Relaxed structures from a DFT study of one Mo atom on free-standing monolayer 1T-PtSe2 with two Se vacancies, one in each face and as close as they can be

They can include metastable forms and reference structures, such as a clean host or a free molecule. Learned potentials proposed many of the starting structures, and made any amorphous part.

A slab (MoPt16Se30), relaxed in r2SCAN+rVV10:
47
Lattice="14.737 0 0 -7.3685 12.7626 0 0 0 17" pbc="T T F"
Se 1.02 2.612 6.967
Se 4.703 2.723 7.165
Se 11.977 2.736 7.19
Se 2.713 5.806 7.226
Se -0.959 5.853 7.195
Se 10.102 5.873 7.235
Se -2.758 9.051 7.188
Se 0.934 9.061 7.189
Se 8.254 9.063 7.237
Se -4.644 12.222 7.164
Se -0.892 12.263 7.198
Se 2.849 12.287 7.248
Se 8.315 2.698 7.253
Se 6.432 5.892 7.251
Se 4.632 9.124 7.269
Pt 6.46 12.453 7.286
Pt 2.748 1.561 8.407
Pt 6.452 1.613 8.549
Mo -0.795 1.848 8.477
Pt 0.852 4.699 8.5
Pt -4.621 8.024 8.534
Pt -0.916 7.991 8.517
Pt 2.763 7.976 8.52
Pt -6.411 11.233 8.544
Pt -2.761 11.187 8.488
Pt 0.958 11.197 8.519
Pt 10.181 1.645 8.574
Pt -2.791 4.839 8.572
Pt 4.569 4.776 8.56
Pt 8.269 4.823 8.579
Pt 6.452 8.047 8.6
Pt 4.643 11.243 8.633
Se 4.537 0.55 9.799
Se 2.701 3.626 9.814
Se 0.909 6.858 9.81
Se -0.901 10.125 9.83
Se -4.587 10.158 9.839
Se 8.317 0.553 9.864
Se 12.059 0.597 9.936
Se 6.421 3.739 9.886
Se 10.119 3.766 9.904
Se 4.587 6.927 9.878
Se -2.774 6.981 9.864
Se 8.29 6.961 9.898
Se 2.754 10.094 9.866
Se 6.507 10.211 9.918
Se -0.981 3.843 10.033

A slab (MoPt16Se30), relaxed in r2SCAN+rVV10:
47
Lattice="14.737 0 0 -7.3685 12.7626 0 0 0 17" pbc="T T F"
Se 1.021 2.739 7.042
Se 11.967 2.537 7.143
Se 4.86 2.808 7.092
Se -0.904 5.821 7.225
Se 2.813 5.886 7.196
Se 8.282 9.037 7.207
Se -2.799 9.073 7.206
Se 0.903 9.052 7.203
Se -4.79 12.307 7.206
Se -0.945 12.261 7.22
Se 8.351 2.674 7.264
Se 10.212 5.85 7.281
Se 6.529 5.937 7.253
Se 4.644 9.123 7.292
Se 2.795 12.221 7.27
Pt 13.299 0.515 7.779
Pt 2.833 1.709 8.372
Pt 0.974 4.799 8.509
Pt 4.678 4.842 8.527
Pt -0.945 7.986 8.523
Pt 2.765 7.993 8.538
Pt -2.864 11.228 8.49
Pt 6.48 1.624 8.558
Pt 10.145 1.589 8.603
Pt -2.681 4.691 8.569
Pt 8.347 4.821 8.577
Pt -4.615 8.028 8.561
Pt 6.483 8.055 8.612
Pt 0.892 11.169 8.551
Pt 8.038 11.473 8.578
Pt 4.573 11.152 8.715
Mo 0.397 1.457 9.032
Se 4.534 0.605 9.783
Se 2.829 3.747 9.834
Se 0.912 6.913 9.84
Se -1.004 10.129 9.827
Se -4.738 10.227 9.798
Se 8.284 0.517 9.916
Se -0.732 3.574 9.928
Se 10.186 3.712 9.902
Se 6.489 3.763 9.875
Se -2.752 6.887 9.855
Se 4.614 6.961 9.895
Se 8.318 6.954 9.909
Se 2.668 10.065 9.907
Se 11.998 0.536 9.952
Se 6.454 10.194 9.958

A slab (MoPt16Se30), relaxed in r2SCAN+rVV10:
47
Lattice="14.737 0 0 -7.3685 12.7626 0 0 0 17" pbc="T T F"
Se -4.703 12.259 6.837
Se 4.652 2.678 6.921
Se -0.906 5.805 6.938
Se 2.781 5.788 6.91
Se -2.755 9.022 6.856
Se 0.951 9.043 6.865
Se 8.27 9.034 6.882
Se 4.711 9.126 6.919
Se -0.903 12.232 6.891
Se 0.817 2.533 6.993
Se 8.379 2.636 7
Se 6.489 5.826 6.959
Se 10.175 5.774 6.963
Se 2.866 12.244 6.965
Se 12.086 2.502 7.053
Mo 13.93 0.933 8.051
Pt -2.81 11.172 8.144
Pt 2.732 1.547 8.17
Pt -4.601 7.99 8.208
Pt -0.901 7.978 8.202
Pt 2.815 7.994 8.184
Pt 0.958 11.165 8.209
Pt 8.187 11.299 8.163
Pt 6.45 1.579 8.252
Pt -2.695 4.752 8.336
Pt 0.938 4.765 8.271
Pt 4.613 4.753 8.278
Pt 8.326 4.764 8.311
Pt 6.496 8.01 8.276
Pt 4.725 11.196 8.307
Pt 10.183 1.541 8.383
Se -4.667 10.173 9.446
Se 4.542 0.505 9.501
Se -2.762 6.944 9.53
Se 0.977 6.917 9.497
Se -0.936 10.111 9.505
Se 2.767 10.075 9.534
Se 8.265 0.495 9.592
Se 2.754 3.637 9.576
Se 6.457 3.698 9.607
Se 4.625 6.924 9.559
Se 8.327 6.926 9.587
Se 6.534 10.171 9.586
Se 10.185 3.699 9.66
Se 11.735 0.257 9.962
Se -0.823 4.192 9.965
Pt 13.512 1.878 10.163

A slab (MoPt16Se30), relaxed in r2SCAN+rVV10:
47
Lattice="14.737 0 0 -7.3685 12.7626 0 0 0 17" pbc="T T F"
Se -5.924 12.699 6.863
Se 0.864 2.878 7.02
Se 4.667 2.652 7.084
Se 6.529 5.771 7.148
Se 2.803 5.85 7.14
Se -2.748 9.03 7.092
Se 0.979 9.047 7.142
Se 8.239 8.981 7.143
Se -0.873 12.19 7.133
Se 12.153 2.492 7.208
Se 8.413 2.579 7.208
Se 10.204 5.764 7.174
Se -0.883 5.884 7.174
Se 4.725 9.059 7.18
Se 2.951 12.186 7.211
Mo 14.142 0.978 7.959
Pt 2.61 1.664 8.24
Pt 6.455 1.557 8.445
Pt -4.601 7.973 8.426
Pt -2.782 11.161 8.357
Pt 4.637 4.732 8.457
Pt 8.364 4.717 8.508
Pt -2.657 4.751 8.528
Pt 0.961 4.867 8.508
Pt 6.492 7.906 8.525
Pt -0.892 8.016 8.469
Pt 2.833 7.997 8.47
Pt 1.003 11.158 8.471
Pt 7.873 11.174 8.459
Pt 10.258 1.516 8.572
Pt 4.781 11.115 8.596
Se -4.751 10.247 9.534
Se 4.399 0.521 9.555
Se 8.315 0.513 9.802
Se 2.78 3.662 9.751
Se 6.472 3.668 9.792
Se 10.238 3.668 9.844
Se -2.756 6.935 9.753
Se 4.628 6.85 9.804
Se 8.356 6.857 9.814
Se 0.985 6.999 9.827
Se -0.837 10.103 9.809
Se 2.817 10.086 9.816
Se 6.442 9.945 9.981
Se 11.917 0.298 10.107
Pt -0.882 1.771 10.128
Se -0.782 4.138 10.137

A slab (MoPt16Se30), relaxed in r2SCAN+rVV10:
47
Lattice="14.737 0 0 -7.3685 12.7626 0 0 0 17" pbc="T T F"
Se 0.877 2.683 6.91
Se 11.912 2.715 6.944
Se 4.598 2.678 7.027
Se 8.243 9.046 7.031
Se -2.803 9.05 7.011
Se 0.887 9.061 7.006
Se 4.593 9.072 7.031
Se -4.71 12.241 6.965
Se -0.958 12.258 7.018
Se 2.794 12.255 7.009
Se 8.237 2.664 7.059
Se 2.7 5.845 7.053
Se 10.12 5.83 7.074
Se -0.964 5.855 7.061
Se 6.4 5.851 7.053
Pt 2.685 1.598 8.27
Pt 10.131 1.616 8.338
Pt -0.955 8.005 8.346
Pt 2.74 8.005 8.336
Pt -2.836 11.191 8.305
Pt 0.914 11.192 8.321
Pt 4.621 11.197 8.341
Pt 8.209 11.192 8.279
Pt 6.4 1.596 8.384
Pt 0.835 4.755 8.403
Pt 4.543 4.784 8.381
Pt 8.251 4.792 8.382
Pt 11.955 4.778 8.416
Pt 6.417 8.001 8.37
Pt 10.091 8 8.358
Mo -0.947 2.23 8.565
Se 4.488 0.536 9.642
Se 12.11 0.595 9.583
Pt 0.662 0.668 9.556
Se 6.434 10.19 9.628
Se 8.294 0.538 9.666
Se 2.692 3.672 9.683
Se 6.398 3.737 9.701
Se 10.093 3.715 9.715
Se -2.796 6.949 9.692
Se 4.562 6.936 9.685
Se 8.255 6.935 9.699
Se 0.897 6.954 9.68
Se -4.608 10.125 9.67
Se -0.962 10.135 9.656
Se 2.676 10.092 9.682
Se -0.96 4.045 10.09

A slab (MoPt16Se30, net moment 2 μB), relaxed in r2SCAN+rVV10:
47
Lattice="14.737 0 0 -7.3685 12.7626 0 0 0 17" pbc="T T F"
Se 1.002 2.739 6.924
Se 8.074 9.033 6.938
Se -0.948 5.9 7.049
Se 4.566 2.657 7.132
Se 8.205 2.672 7.08
Se 6.418 5.822 7.081
Se 2.769 5.907 7.105
Se 10.108 5.903 7.108
Se -2.825 9.132 7.126
Se 0.927 9.075 7.125
Se 4.601 9.063 7.169
Pt 7.185 11.426 7.201
Se -0.963 12.24 7.161
Se 12.107 2.506 7.262
Se -4.869 12.216 7.322
Se 3.007 12.222 7.282
Pt -0.514 1.467 8.346
Pt 0.905 4.818 8.35
Pt 2.641 1.637 8.395
Pt -2.753 4.779 8.392
Pt 4.578 4.784 8.433
Pt 8.284 4.775 8.415
Pt 6.437 7.936 8.446
Pt -0.958 8.021 8.411
Pt 10.041 8.067 8.406
Pt 0.969 11.203 8.442
Pt 6.402 1.61 8.464
Pt 10.173 1.597 8.469
Pt 2.756 8.009 8.467
Pt -2.833 11.204 8.507
Pt 4.843 11.059 8.606
Mo -6.589 11.821 9.304
Se -0.87 3.65 9.622
Se 2.693 3.738 9.728
Se 10.149 3.725 9.742
Se 0.87 6.933 9.742
Se 8.283 6.9 9.736
Se -2.839 6.951 9.672
Se -0.908 10.146 9.75
Se 4.486 0.589 9.798
Se 8.308 0.57 9.751
Se 6.436 3.74 9.764
Se 4.593 6.899 9.787
Se 2.786 10.141 9.803
Se -4.678 10.169 9.89
Se 6.486 9.877 10.042
Se 13.252 0.082 10.076

A slab (MoPt16Se30), relaxed in r2SCAN+rVV10:
47
Lattice="14.737 0 0 -7.3685 12.7626 0 0 0 17" pbc="T T F"
Se -4.542 12.193 6.97
Se 11.939 2.621 7.082
Se 8.192 2.668 7.126
Se -0.944 5.816 7.111
Se 10.047 5.861 7.113
Se -2.789 9.012 7.1
Se 0.92 9.012 7.107
Se -0.901 12.221 7.104
Se 2.831 12.219 7.11
Pt 6.514 12.231 7.11
Se 0.81 2.563 7.206
Se 4.472 2.573 7.217
Se 2.727 5.788 7.163
Se 6.356 5.826 7.185
Se 4.594 9.051 7.196
Se 8.197 9.137 7.187
Pt 10.135 1.573 8.368
Pt 11.911 4.778 8.401
Pt -0.942 7.95 8.428
Pt 10.081 8.001 8.447
Pt -2.745 11.14 8.412
Pt 0.947 11.149 8.417
Pt 2.608 1.438 8.528
Pt 6.423 1.559 8.478
Pt 13.663 1.613 8.506
Pt 0.856 4.723 8.476
Pt 4.536 4.719 8.518
Pt 8.246 4.765 8.477
Pt 2.747 7.953 8.46
Pt 6.403 8.006 8.51
Pt 4.617 11.177 8.465
Mo -6.337 11.442 8.527
Se 8.337 0.512 9.74
Se 10.117 3.666 9.737
Se -2.805 6.907 9.741
Se -0.916 10.078 9.744
Se 4.569 0.463 9.791
Se 2.674 3.603 9.812
Se -1.045 3.74 9.796
Se 6.412 3.682 9.823
Se 0.888 6.883 9.765
Se 4.56 6.872 9.821
Se 8.258 6.915 9.784
Se -4.515 10.087 9.847
Se 2.766 10.106 9.766
Se 6.44 10.161 9.826
Se 0.652 0.616 10.03

A slab (MoPt16Se30, net moment 2 μB), relaxed in r2SCAN+rVV10:
47
Lattice="14.737 0 0 -7.3685 12.7626 0 0 0 17" pbc="T T F"
Se 0.956 2.594 6.541
Se 4.704 2.752 6.535
Se 8.225 8.917 6.502
Se -4.662 12.263 6.526
Se 8.226 2.684 6.612
Se -0.979 5.808 6.578
Se 10.073 5.819 6.593
Se 2.724 5.863 6.64
Se 6.389 5.868 6.627
Se -2.81 9.029 6.552
Se 0.896 9.028 6.563
Se 4.584 9.101 6.638
Se -0.956 12.238 6.577
Se 2.772 12.247 6.551
Se 11.956 2.557 6.689
Pt 8.163 11.175 7.756
Pt 2.782 1.607 7.907
Pt 6.428 1.594 7.936
Pt 10.064 1.556 7.869
Pt 0.85 4.718 7.902
Pt 8.245 4.777 7.948
Pt 11.919 4.762 7.917
Pt -0.964 7.963 7.879
Pt 2.731 8.011 7.943
Pt 10.083 7.964 7.885
Pt -2.83 11.169 7.868
Pt 0.91 11.167 7.87
Pt 4.601 11.314 7.913
Pt 4.566 4.803 7.961
Pt 6.394 8.025 7.95
Mo 0.497 0.723 8.297
Pt 12.884 1.439 8.601
Se 4.565 0.52 9.225
Se 8.296 0.495 9.237
Se -2.796 6.909 9.224
Se 0.861 6.874 9.208
Se 8.246 6.931 9.244
Se -4.664 10.099 9.168
Se -0.967 10.095 9.193
Se 2.759 10.187 9.203
Se 6.414 10.238 9.179
Se -1.016 3.705 9.278
Se 2.716 3.694 9.26
Se 6.403 3.72 9.279
Se 10.092 3.666 9.261
Se 4.557 6.951 9.297
Se -0.293 0.613 10.498

A slab (MoPt16Se30), relaxed in r2SCAN+rVV10:
47
Lattice="14.737 0 0 -7.3685 12.7626 0 0 0 17" pbc="T T F"
Se 0.916 2.595 6.527
Se 4.732 2.702 6.538
Se 11.828 2.667 6.504
Se -4.645 12.296 6.54
Se 8.272 2.601 6.631
Se -0.959 5.816 6.554
Se 2.748 5.818 6.581
Se 6.432 5.784 6.615
Se 10.07 5.816 6.595
Se -2.833 9.012 6.581
Se 0.894 9.026 6.566
Se 4.62 9.042 6.555
Se -0.932 12.192 6.642
Se 2.8 12.183 6.641
Se 8.187 9.077 6.69
Pt 13.754 1.484 7.755
Pt 2.779 1.608 7.907
Pt 0.884 4.729 7.869
Pt 4.59 4.772 7.939
Pt 11.933 4.752 7.887
Pt -0.959 7.948 7.881
Pt 6.375 7.94 7.873
Pt 10.079 7.943 7.92
Pt 2.753 7.969 7.874
Pt -2.861 11.142 7.904
Pt 0.93 11.124 7.946
Pt 4.726 11.093 7.916
Pt 10.142 1.527 7.954
Pt 6.438 1.555 7.964
Pt 8.254 4.754 7.951
Mo 0.87 0.071 8.294
Pt 7.683 10.444 8.601
Se 12.069 0.439 9.182
Se -0.959 3.675 9.169
Se 2.728 3.695 9.227
Se 10.12 3.678 9.246
Se -2.788 6.888 9.227
Se 0.885 6.878 9.196
Se 4.572 6.939 9.242
Se -0.99 10.073 9.21
Se 2.829 10.061 9.206
Se 4.551 0.507 9.261
Se 8.293 0.473 9.3
Se 6.419 3.687 9.282
Se 8.217 6.909 9.264
Se -4.673 10.034 9.278
Se -6.986 12.208 10.497

A slab (MoPt16Se30), relaxed in r2SCAN+rVV10:
47
Lattice="14.737 0 0 -7.3685 12.7626 0 0 0 17" pbc="T T F"
Se 1.41 2.719 6.906
Se 11.524 2.71 6.984
Se -0.932 5.857 7.109
Se 2.856 5.878 7.225
Pt -0.891 2.23 7.293
Se 4.723 2.673 7.331
Se 6.458 5.894 7.345
Se 10.042 5.896 7.271
Se -2.788 9.04 7.305
Se 0.921 9.043 7.298
Se 8.258 2.636 7.386
Se 4.607 9.128 7.394
Se 8.29 9.088 7.384
Se -4.629 12.185 7.356
Se -0.933 12.236 7.364
Se 2.752 12.189 7.401
Mo 13.818 0.051 8.345
Pt 0.974 4.748 8.395
Pt 11.924 4.761 8.439
Pt 2.853 1.562 8.535
Pt 4.62 4.785 8.637
Pt -0.929 7.933 8.563
Pt 2.758 7.954 8.617
Pt 6.441 1.575 8.734
Pt 10.107 1.575 8.683
Pt 8.272 4.802 8.663
Pt 6.451 8.042 8.693
Pt 10.121 7.982 8.656
Pt -2.775 11.131 8.671
Pt 0.895 11.125 8.69
Pt -6.461 11.28 8.724
Pt 4.525 11.166 8.798
Se -0.9 3.501 9.463
Se 0.884 6.792 9.844
Se 2.713 3.69 9.861
Se 10.168 3.749 9.921
Se -2.734 6.818 9.873
Se 4.533 0.493 10.009
Se 6.441 3.735 10.029
Se 4.595 6.916 9.964
Se 8.286 6.927 9.995
Se -0.943 10.015 9.966
Se 6.455 10.176 10.038
Se 8.303 0.484 10.051
Se 12.002 0.521 10.064
Se -4.506 10.03 10.081
Se 2.594 9.953 10.095

A slab (MoPt16Se30), relaxed in r2SCAN+rVV10:
47
Lattice="14.737 0 0 -7.3685 12.7626 0 0 0 17" pbc="T T F"
Se 1.093 2.671 6.765
Se 4.862 2.767 6.921
Se 8.254 8.903 6.901
Se -4.58 12.23 6.949
Se -0.959 5.853 6.988
Se 2.793 5.874 6.987
Se 6.47 5.882 7.047
Se -2.77 9.074 7.034
Se 11.864 2.687 7.052
Se 10.117 5.885 7.061
Se 0.912 9.073 7.051
Se 4.619 9.17 7.099
Se -0.894 12.252 7.091
Se 8.382 2.654 7.15
Se 2.791 12.253 7.227
Pt 2.855 1.657 8.19
Pt 0.916 4.743 8.234
Mo 0.456 0.758 8.315
Pt 4.63 4.814 8.342
Pt -0.935 7.977 8.346
Pt -6.417 11.159 8.274
Pt 6.48 1.617 8.419
Pt -2.779 4.818 8.372
Pt 8.298 4.821 8.406
Pt -4.632 8.037 8.357
Pt 2.761 7.991 8.354
Pt 6.446 8.015 8.365
Pt -2.773 11.194 8.37
Pt 0.906 11.161 8.454
Pt 10.134 1.587 8.59
Pt 4.552 11.164 8.605
Pt 13.042 1.564 8.857
Se 4.55 0.59 9.649
Se 2.759 3.697 9.575
Se 0.895 6.836 9.628
Se -0.892 3.8 9.7
Se 6.444 3.763 9.717
Se -2.771 6.945 9.686
Se 4.593 6.944 9.694
Se 8.276 6.965 9.693
Se -4.59 10.14 9.707
Se -0.966 10.079 9.717
Se 6.54 10.166 9.675
Se 8.24 0.513 9.829
Se 10.134 3.801 9.794
Se 2.656 10.003 9.8
Se 11.663 0.24 10.235

A slab (MoPt16Se30, net moment 2 μB), relaxed in r2SCAN+rVV10:
47
Lattice="14.737 0 0 -7.3685 12.7626 0 0 0 17" pbc="T T F"
Se -5.892 12.691 6.923
Se 0.879 2.895 6.955
Se 12.04 2.607 7.104
Se 4.581 2.631 7.195
Se 8.274 2.626 7.249
Se 2.773 5.874 7.21
Se 0.932 9.033 7.232
Se -0.94 12.203 7.245
Se 2.883 12.185 7.199
Se 6.496 5.839 7.256
Se 10.205 5.821 7.326
Se -0.917 5.872 7.261
Se -2.783 9.046 7.254
Se 4.675 9.036 7.271
Se 8.237 9.12 7.377
Mo 13.946 0.953 7.689
Pt 2.521 1.713 8.392
Pt 10.2 1.57 8.491
Pt 4.61 4.763 8.531
Pt -2.805 11.175 8.527
Pt 0.966 11.163 8.532
Pt 6.398 1.569 8.556
Pt -2.675 4.705 8.591
Pt 0.929 4.836 8.552
Pt 8.324 4.751 8.587
Pt -0.917 7.998 8.581
Pt 2.789 7.988 8.564
Pt 6.461 7.953 8.649
Pt 10.121 7.992 8.605
Pt 4.729 11.138 8.603
Pt 7.876 11.301 8.651
Se 4.359 0.55 9.715
Se 12.238 0.56 9.677
Se -4.74 10.266 9.733
Se 8.331 0.532 9.837
Pt 0.185 1.34 9.792
Se 2.765 3.709 9.829
Se 10.191 3.641 9.872
Se 6.439 3.698 9.873
Se -2.74 6.87 9.889
Se 4.597 6.865 9.893
Se 8.315 6.871 9.95
Se 0.949 6.952 9.916
Se -0.837 10.1 9.916
Se 2.8 10.116 9.865
Se -0.709 3.736 10.055
Se 6.363 10.031 10.077

A slab (MoPt16Se30), relaxed in r2SCAN+rVV10:
47
Lattice="14.737 0 0 -7.3685 12.7626 0 0 0 17" pbc="T T F"
Se 4.759 2.73 7.105
Se 11.862 2.67 7.134
Se 8.258 8.908 7.13
Se 0.878 2.564 7.171
Se 8.301 2.63 7.235
Se -0.936 5.816 7.161
Se 2.764 5.826 7.199
Se 6.443 5.845 7.234
Se 10.129 5.829 7.218
Se -2.784 9.016 7.159
Se 0.929 9.027 7.152
Se 4.648 9.077 7.226
Se -4.691 12.215 7.167
Se -0.924 12.216 7.199
Se 2.832 12.222 7.227
Pt 2.781 1.587 8.438
Pt 13.788 1.536 8.53
Pt 6.451 1.575 8.537
Pt 0.901 4.737 8.482
Pt 4.605 4.771 8.538
Pt 8.289 4.767 8.539
Pt 11.971 4.755 8.521
Pt -0.925 7.956 8.473
Pt 2.772 7.972 8.503
Pt 10.119 7.961 8.518
Pt -2.799 11.147 8.48
Pt 0.937 11.15 8.503
Pt 8.242 11.144 8.524
Pt 10.14 1.571 8.567
Pt 6.446 7.968 8.565
Pt 4.633 11.164 8.601
Mo 0.931 0.516 9.748
Se 4.555 0.505 9.821
Se -0.92 3.677 9.804
Se 2.731 3.665 9.822
Se -2.74 6.909 9.844
Se 0.905 6.888 9.804
Se -4.628 10.1 9.801
Se -0.935 10.076 9.804
Se 2.744 10.075 9.831
Se 8.289 0.486 9.879
Se 12.015 0.504 9.895
Se 6.442 3.701 9.863
Se 10.136 3.706 9.87
Se 4.581 6.909 9.878
Se 8.293 6.898 9.868
Se 6.463 10.126 9.891
